Relaxed structures: Pd2In with Au on 3 of 16 Pd sites

The cell and atoms relaxed within their starting symmetry. The learned potential PET-MAD chose the sites of any additives.

The crystal (Au3In8Pd13), relaxed in r2SCAN:
{"group": "Cm", "cell": {"a": 11.309, "b": 8.524, "c": 10.08, "beta": 123.49}, "sites": [["Au", "2a", 0.4555, 0.5, 0.7378], ["Au", "4b", 0.0327, 0.2496, 0.2367], ["In", "2a", 0.2496, 0.5, 0.4017], ["In", "2a", 0.2507, 0, 0.4073], ["In", "2a", 0.3236, 0, 0.0954], ["In", "2a", 0.3245, 0.5, 0.0948], ["In", "4b", 0.0198, 0.2551, 0.5985], ["In", "4b", 0.4042, 0.2447, 0.8978], ["Pd", "2a", 0.0154, 0, 0.4239], ["Pd", "2a", 0.0175, 0.5, 0.4224], ["Pd", "2a", 0.0726, 0, 0.0738], ["Pd", "2a", 0.075, 0.5, 0.0731], ["Pd", "2a", 0.2185, 0, 0.7669], ["Pd", "2a", 0.2242, 0.5, 0.7727], ["Pd", "2a", 0.4527, 0, 0.7313], ["Pd", "4b", 0.1569, 0.2505, 0.9232], ["Pd", "4b", 0.2467, 0.2517, 0.5725], ["Pd", "4b", 0.2997, 0.2488, 0.2708]]}
